Relaxed surfaces of BaTe5Y3La4Sb3 (P4/mmm)

Miller indices refer to the conventional cell with roughly a = 4.6 Å, c = 25.7 Å. A slab's termination, or an adsorbate's site, needn't be the most stable one. Unless it was free, the lattice is the bulk crystal's, which may come from another functional.

A (001) slab with BaTe beyond the crystal's formula (Ba2La4Sb3Te6Y3), relaxed in r2SCAN+rVV10:
18
Lattice="4.5527 0 0 0 4.5527 0 0 0 41.4818" pbc="T T F"
Ba 0 0 7.833
Te 2.276 2.276 8.097
Te 0 0 11.151
Y 2.276 2.276 11.294
Sb 2.276 2.276 14.3
La 0 0 14.38
La 2.276 2.276 17.516
Te 0 0 17.653
Y 0 0 20.741
Sb 2.276 2.276 20.741
Te 0 0 23.829
La 2.276 2.276 23.966
La 0 0 27.102
Sb 2.276 2.276 27.182
Y 2.276 2.276 30.188
Te 0 0 30.331
Te 2.276 2.276 33.385
Ba 0 0 33.649

A (001) slab with BaLa4Sb2Te5Y2 beyond the crystal's formula (Ba2La8Sb5Te10Y5), relaxed in r2SCAN+rVV10:
30
Lattice="4.5527 0 0 0 4.5527 0 0 0 61.0001" pbc="T T F"
Te 0 0 7.76
La 2.276 2.276 8.233
La 0 0 11.125
Sb 2.276 2.276 11.335
Te 0 0 14.339
Y 2.276 2.276 14.329
Ba 0 0 17.642
Te 2.276 2.276 17.686
Te 0 0 20.957
Y 2.276 2.276 21.012
Sb 2.276 2.276 24.036
La 0 0 24.154
La 2.276 2.276 27.269
Te 0 0 27.416
Y 0 0 30.5
Sb 2.276 2.276 30.5
Te 0 0 33.584
La 2.276 2.276 33.731
La 0 0 36.846
Sb 2.276 2.276 36.964
Te 0 0 40.043
Y 2.276 2.276 39.988
Te 2.276 2.276 43.314
Ba 0 0 43.358
Te 0 0 46.661
Y 2.276 2.276 46.671
Sb 2.276 2.276 49.665
La 0 0 49.875
La 2.276 2.276 52.767
Te 0 0 53.24

A (001) slab with Te6Y4 beyond the crystal's formula (Ba2La8Sb6Te16Y10), relaxed in r2SCAN+rVV10:
42
Lattice="4.5527 0 0 0 9.1054 0 0 0 48.1848" pbc="T T F"
Te 0 0 7.972
Te 0 4.553 8.06
Y 2.276 2.409 8.594
Y 2.276 6.696 8.594
Ba 0 0 11.369
Te 2.276 2.525 11.457
Te 2.276 6.58 11.457
Te 0 4.553 14.411
Te 0 0 14.62
Y 2.276 2.353 14.574
Y 2.276 6.753 14.574
Sb 2.276 2.278 17.633
Sb 2.276 6.827 17.633
La 0 4.553 17.661
La 0 0 17.776
La 2.276 2.278 20.872
La 2.276 6.827 20.872
Te 0 0 21.03
Te 0 4.553 20.965
Y 0 0 24.117
Sb 2.276 2.276 24.092
Y 0 4.553 24.068
Sb 2.276 6.829 24.092
Te 0 0 27.22
Te 0 4.553 27.155
La 2.276 2.275 27.313
La 2.276 6.831 27.313
La 0 4.553 30.409
La 0 0 30.524
Sb 2.276 2.274 30.552
Sb 2.276 6.831 30.552
Y 2.276 2.2 33.611
Te 0 4.553 33.565
Y 2.276 6.905 33.611
Te 0 0 33.774
Te 2.276 2.027 36.728
Te 2.276 7.078 36.728
Ba 0 4.553 36.816
Y 2.276 2.144 39.591
Y 2.276 6.962 39.591
Te 0 0 40.125
Te 0 4.553 40.213

A (001) slab with La2SbTe2Y beyond the crystal's formula (BaLa6Sb4Te7Y4), relaxed in r2SCAN+rVV10:
22
Lattice="4.5527 0 0 0 4.5527 0 0 0 47.9412" pbc="T T F"
Te 0 0 7.87
La 2.276 2.276 8.152
Y 0 0 11.093
Sb 2.276 2.276 11.198
Te 0 0 14.207
La 2.276 2.276 14.374
La 0 0 17.472
Sb 2.276 2.276 17.616
Te 0 0 20.665
Y 2.276 2.276 20.657
Ba 0 0 23.971
Te 2.276 2.276 23.971
Te 0 0 27.277
Y 2.276 2.276 27.284
Sb 2.276 2.276 30.325
La 0 0 30.47
La 2.276 2.276 33.567
Te 0 0 33.734
Sb 2.276 2.276 36.744
Y 0 0 36.848
La 2.276 2.276 39.789
Te 0 0 40.071
